Relaxed structures: I41/amd YSi2(001) on P213 PdGa(100)

8 cells of YSi2(001) on 5 of PdGa(100), with [110] along [012]; the film is strained by −2.2% and −2.2% in the plane and +3.0% along its normal. The learned potential PET-MAD placed the film on the substrate, for up to three pairs of terminations. DFT then relaxed up to 6 Å on each side of the interface, with the rest of the substrate held and the rest of the film rigid, and the same atoms of each slab alone.

The interface (50 Ga, 50 Pd, 64 Si and 32 Y atoms), relaxed in r2SCAN+rVV10:
196
Lattice="4.8894 9.7789 0 -9.7789 4.8894 0 0 0 40.32" pbc="T T F"
Ga -3.215 1.848 7.397
Ga -8.104 6.737 7.397
Ga -3.215 6.737 7.397
Ga 1.675 6.737 7.397
Ga -3.215 11.626 7.397
Pd -4.107 4.258 7.45
Pd 0.782 4.258 7.45
Pd -4.107 9.148 7.45
Pd 0.782 9.148 7.45
Pd -4.107 14.037 7.45
Ga -6.54 4.172 8.087
Ga -1.65 4.172 8.087
Ga -6.54 9.061 8.087
Ga -1.65 9.061 8.087
Ga 3.239 9.061 8.087
Pd -0.738 1.752 8.298
Pd -5.628 6.641 8.298
Pd -0.738 6.641 8.298
Pd -5.628 11.531 8.298
Pd -0.738 11.531 8.298
Ga -4.139 3.23 9.781
Ga 0.75 3.23 9.781
Pd -8.048 5.651 9.79
Pd -3.159 5.651 9.79
Pd 1.731 5.651 9.79
Ga -4.139 8.119 9.781
Ga 0.75 8.119 9.781
Pd -3.159 10.54 9.79
Pd 1.731 10.54 9.79
Ga -4.139 13.009 9.781
Ga -0.777 0.781 10.661
Pd -1.738 3.185 10.73
Ga -5.666 5.671 10.661
Ga -0.777 5.671 10.661
Pd -6.628 8.074 10.73
Pd -1.738 8.074 10.73
Pd 3.151 8.074 10.73
Ga -5.666 10.56 10.661
Ga -0.777 10.56 10.661
Pd -1.738 12.964 10.73
Pd -4.193 4.193 12.137
Pd 0.696 4.193 12.137
Pd -4.193 9.083 12.137
Pd 0.696 9.083 12.137
Pd -4.193 13.972 12.137
Ga -3.213 1.677 12.208
Ga -8.102 6.566 12.208
Ga -3.212 6.566 12.208
Ga 1.677 6.566 12.208
Ga -3.213 11.456 12.208
Ga -6.589 9.081 13.039
Ga -6.577 4.112 13.079
Ga -1.687 4.131 13.11
Pd -5.595 6.657 13.091
Ga -1.651 8.997 13.113
Ga 3.179 9.026 13.134
Pd -0.733 1.75 13.153
Pd -0.686 6.641 13.205
Pd -0.692 11.508 13.177
Pd -5.612 11.553 13.167
Pd -8.048 5.611 14.529
Pd -3.108 10.464 14.538
Ga -4.1 3.185 14.643
Ga 0.719 3.242 14.586
Pd -3.126 5.596 14.587
Pd 1.742 5.636 14.615
Ga -4.054 8.071 14.574
Pd 1.721 10.483 14.649
Ga -4.139 13.012 14.584
Ga 0.775 8.109 14.736
Ga -5.653 5.65 15.369
Pd -6.613 8.094 15.402
Ga -0.792 0.788 15.53
Ga -5.653 10.616 15.539
Ga -0.768 5.612 15.56
Ga -0.727 10.557 15.605
Pd -1.727 12.953 15.576
Pd -1.774 3.129 15.695
Pd -1.686 8.016 15.709
Pd 3.112 8.063 15.819
Pd -4.146 9.08 16.907
Ga -3.241 11.497 16.863
Pd -4.174 14.03 16.933
Pd 0.742 4.159 16.995
Pd -4.324 4.254 16.969
Ga -8.079 6.646 16.95
Ga -3.184 6.591 17.187
Ga 1.592 6.609 17.243
Pd 0.594 9.077 17.308
Ga 1.692 11.344 17.29
Pd -5.629 6.792 17.719
Ga -6.555 9.055 17.74
Ga -6.736 4.393 17.952
Ga -1.869 9.282 17.991
Ga -2.183 3.894 18.137
Pd -0.516 1.824 18.157
Pd -0.804 6.204 18.192
Ga 3.509 9.003 18.244
Pd -5.278 11.409 18.263
Pd -0.952 11.747 18.26
Si -0.13 4.147 19.329
Si -9.008 4.963 19.437
Si -4.275 3.254 19.514
Si -3.132 11.493 19.508
Si 2.756 5.556 19.626
Si -5.174 5.711 19.639
Si 1.584 8.686 19.603
Si -1.759 7.612 19.799
Y -4.366 8.797 20.154
Y -7.789 7.527 20.408
Y -1.831 1.512 20.773
Y -0.576 10.143 20.811
Y -6.762 3.894 21.136
Y -2.821 5.237 21.062
Y -5.506 12.564 21.062
Y 0.618 6.46 21.18
Si -0.445 3.824 21.826
Si -9.16 5.288 21.895
Si -5.464 6.504 21.888
Si -6.603 9.896 21.908
Si -3.051 11.127 21.893
Si -4.212 2.749 21.994
Si 1.852 8.94 22.003
Si -1.873 7.814 22.091
Si 1.32 4.475 23.238
Si -2.319 3.351 23.291
Si -7.328 5.909 23.265
Si -3.698 7.096 23.329
Si 3.709 9.543 23.318
Si -4.844 10.617 23.295
Si -1.22 11.859 23.308
Si 0.047 8.323 23.362
Y -4.853 4.606 24.506
Y -3.621 13.165 24.533
Y 0.042 2.157 24.601
Y -1.167 5.802 24.553
Y 2.49 7.032 24.559
Y -6.074 8.259 24.626
Y -2.404 9.498 24.608
Y 1.263 10.728 24.552
Si -2.403 3.379 25.746
Si 1.264 4.601 25.746
Si -7.292 5.824 25.746
Si -3.625 7.046 25.746
Si 0.042 8.268 25.746
Si 3.709 9.491 25.746
Si -4.848 10.713 25.746
Si -1.181 11.936 25.746
Si -1.786 1.549 27.071
Si -6.675 3.994 27.071
Si -3.008 5.216 27.071
Si 0.659 6.438 27.071
Si -7.898 7.661 27.071
Si -4.231 8.883 27.071
Si -0.563 10.105 27.071
Si -5.453 12.55 27.071
Y -4.231 2.772 28.21
Y -0.564 3.994 28.21
Y -9.121 5.217 28.21
Y -5.453 6.439 28.21
Y -1.786 7.661 28.21
Y 1.881 8.884 28.21
Y -6.676 10.106 28.21
Y -3.009 11.328 28.21
Si -1.788 1.549 29.414
Si -6.677 3.993 29.414
Si -3.01 5.216 29.414
Si 0.657 6.438 29.414
Si -7.899 7.66 29.414
Si -4.232 8.883 29.414
Si -0.565 10.105 29.414
Si -5.455 12.55 29.414
Si 0.043 2.159 30.712
Si -4.846 4.604 30.712
Si -1.179 5.826 30.712
Si 2.488 7.049 30.712
Si -6.068 8.271 30.712
Si -2.401 9.494 30.712
Si 1.266 10.716 30.712
Si -3.624 13.161 30.712
Y -2.401 3.378 31.89
Y 1.266 4.601 31.89
Y -7.29 5.823 31.89
Y -3.623 7.045 31.89
Y 0.044 8.268 31.89
Y 3.711 9.49 31.89
Y -4.845 10.713 31.89
Y -1.178 11.935 31.89
Si 0.041 2.154 33.014
Si -4.849 4.599 33.014
Si -1.181 5.821 33.014
Si 2.486 7.043 33.014
Si -6.071 8.266 33.014
Si -2.404 9.488 33.014
Si 1.263 10.71 33.014
Si -3.626 13.155 33.014

The strained slab of I41/amd YSi2(001) alone (64 Si and 32 Y atoms), relaxed in r2SCAN+rVV10:
96
Lattice="4.8894 9.7789 0 -9.7789 4.8894 0 0 0 26.88" pbc="T T F"
Si -4.23 2.753 6.79
Si -0.564 3.975 6.789
Si -9.12 5.198 6.789
Si -5.453 6.42 6.789
Si -1.786 7.643 6.789
Si 1.882 8.866 6.789
Si -6.675 10.087 6.789
Si -3.007 11.31 6.79
Y -1.785 1.531 7.948
Y -6.675 3.976 7.948
Y -3.008 5.198 7.947
Y 0.659 6.421 7.946
Y -7.897 7.643 7.947
Y -4.23 8.866 7.948
Y -0.563 10.088 7.948
Y -5.452 12.533 7.947
Si -4.23 2.754 9.094
Si -0.563 3.977 9.093
Si -9.119 5.199 9.094
Si -5.452 6.421 9.094
Si -1.785 7.643 9.093
Si 1.882 8.865 9.093
Si -6.675 10.088 9.093
Si -3.007 11.311 9.094
Si -2.396 3.365 10.394
Si 1.271 4.587 10.394
Si -7.285 5.809 10.394
Si -3.618 7.032 10.394
Si 0.049 8.254 10.394
Si 3.716 9.476 10.394
Si -4.841 10.699 10.394
Si -1.173 11.921 10.394
Y 0.05 2.143 11.588
Y -4.84 4.587 11.588
Y -1.173 5.81 11.588
Y 2.494 7.032 11.588
Y -6.062 8.255 11.588
Y -2.395 9.477 11.588
Y 1.272 10.699 11.588
Y -3.617 13.144 11.588
Si -2.396 3.365 12.774
Si 1.271 4.588 12.774
Si -7.285 5.81 12.774
Si -3.618 7.032 12.774
Si 0.049 8.255 12.774
Si 3.716 9.477 12.774
Si -4.841 10.699 12.774
Si -1.174 11.922 12.774
Si -1.779 1.535 14.099
Si -6.668 3.98 14.099
Si -3.001 5.202 14.099
Si 0.666 6.425 14.099
Si -7.891 7.647 14.099
Si -4.223 8.869 14.099
Si -0.556 10.092 14.099
Si -5.446 12.536 14.099
Y -4.224 2.758 15.238
Y -0.557 3.98 15.238
Y -9.113 5.203 15.238
Y -5.446 6.425 15.238
Y -1.779 7.648 15.238
Y 1.888 8.87 15.238
Y -6.669 10.092 15.238
Y -3.002 11.315 15.238
Si -1.781 1.535 16.442
Si -6.67 3.98 16.442
Si -3.003 5.202 16.442
Si 0.664 6.424 16.442
Si -7.892 7.647 16.442
Si -4.225 8.869 16.442
Si -0.558 10.091 16.442
Si -5.448 12.536 16.442
Si 0.051 2.146 17.74
Si -4.839 4.59 17.74
Si -1.172 5.813 17.74
Si 2.495 7.035 17.74
Si -6.061 8.257 17.74
Si -2.394 9.48 17.74
Si 1.273 10.702 17.74
Si -3.617 13.147 17.74
Y -2.394 3.365 18.917
Y 1.274 4.587 18.917
Y -7.283 5.809 18.917
Y -3.616 7.032 18.917
Y 0.051 8.254 18.917
Y 3.718 9.476 18.917
Y -4.838 10.699 18.917
Y -1.171 11.921 18.917
Si 0.048 2.14 20.042
Si -4.841 4.585 20.042
Si -1.174 5.807 20.042
Si 2.493 7.03 20.042
Si -6.064 8.252 20.042
Si -2.397 9.474 20.042
Si 1.27 10.697 20.042
Si -3.619 13.141 20.042
